Relaxed crystal structures

Y3O3BrCl2 (Pmmn), relaxed in r2SCAN:
{"group": "Pmmn", "origin": 2, "cell": {"a": 11.454, "b": 3.819, "c": 7.825}, "sites": [["Y", "2a", 0.25, 0.25, 0.1453], ["Y", "4f", 0.5822, 0.25, 0.1453], ["O", "2b", 0.75, 0.25, 0.0014], ["O", "4f", 0.4161, 0.25, -0.0007], ["Br", "2a", 0.25, 0.25, 0.6447], ["Cl", "4f", 0.5819, 0.25, 0.6703]]}

Y2CdO2Br4 (P21/m), relaxed in r2SCAN:
{"group": "P2_1/m", "cell": {"a": 7.704, "b": 3.866, "c": 14.572, "beta": 89.57}, "sites": [["Y", "2e", 0.1216, 0.25, 0.0778], ["Y", "2e", 0.6262, 0.25, 0.0757], ["O", "2e", 0.3744, 0.25, 0.0015], ["O", "2e", 0.8756, 0.25, -0.0017], ["Br", "2e", 0.3749, 0.75, 0.1903], ["Br", "2e", 0.8696, 0.75, 0.1884], ["Cd", "2e", 0.343, 0.75, 0.415], ["Br", "2e", 0.6056, 0.25, 0.3967], ["Br", "2e", 0.1132, 0.25, 0.3877]]}

Y2CdO2Cl4 (P21/m), relaxed in r2SCAN:
{"group": "P2_1/m", "cell": {"a": 7.781, "b": 3.835, "c": 13.529, "beta": 97.4}, "sites": [["Y", "2e", 0.1368, 0.25, 0.0888], ["Y", "2e", 0.6494, 0.25, 0.0778], ["O", "2e", 0.3738, 0.25, 0.0092], ["O", "2e", 0.8764, 0.25, -0.0076], ["Cl", "2e", 0.457, 0.75, 0.1923], ["Cl", "2e", 0.8961, 0.75, 0.1849], ["Cd", "2e", 0.4028, 0.75, 0.3833], ["Cl", "2e", 0.6399, 0.25, 0.4278], ["Cl", "2e", 0.1913, 0.25, 0.3208]]}

Y2HgO2Cl4 (P21), relaxed in r2SCAN:
{"group": "P2_1", "cell": {"a": 7.55, "b": 3.811, "c": 14.461, "beta": 88.44}, "sites": [["Y", "2a", 0.1187, 0.2494, 0.0801], ["Y", "2a", 0.623, 0.25, 0.0785], ["O", "2a", 0.3745, 0.2499, 0.001], ["O", "2a", 0.8756, 0.2496, -0.0015], ["Cl", "2a", 0.3669, 0.7508, 0.1811], ["Cl", "2a", 0.8642, 0.7489, 0.1801], ["Hg", "2a", 0.3413, 0.7628, 0.4006], ["Cl", "2a", 0.5943, 0.399, 0.3941], ["Cl", "2a", 0.1059, 0.158, 0.3885]]}

Y2MgO2Br4 (P21/m), relaxed in r2SCAN:
{"group": "P2_1/m", "cell": {"a": 7.721, "b": 3.833, "c": 14.142, "beta": 90.58}, "sites": [["Y", "2e", 0.1232, 0.25, 0.0811], ["Y", "2e", 0.6297, 0.25, 0.0779], ["O", "2e", 0.3743, 0.25, 0.0027], ["O", "2e", 0.8758, 0.25, -0.0021], ["Br", "2e", 0.3825, 0.75, 0.1964], ["Br", "2e", 0.8745, 0.75, 0.1939], ["Mg", "2e", 0.3553, 0.75, 0.412], ["Br", "2e", 0.6064, 0.25, 0.4017], ["Br", "2e", 0.1373, 0.25, 0.3897]]}

LaY2O3Br3 (Pmmn), relaxed in r2SCAN:
{"group": "Pmmn", "origin": 2, "cell": {"a": 11.775, "b": 3.919, "c": 8.501}, "sites": [["La", "2a", 0.25, 0.25, 0.1584], ["Y", "4f", 0.5857, 0.25, 0.1252], ["O", "2b", 0.75, 0.25, -0.0052], ["O", "4f", 0.4187, 0.25, 0.0026], ["Br", "2a", 0.25, 0.25, 0.6788], ["Br", "4f", 0.57, 0.25, 0.6681]]}
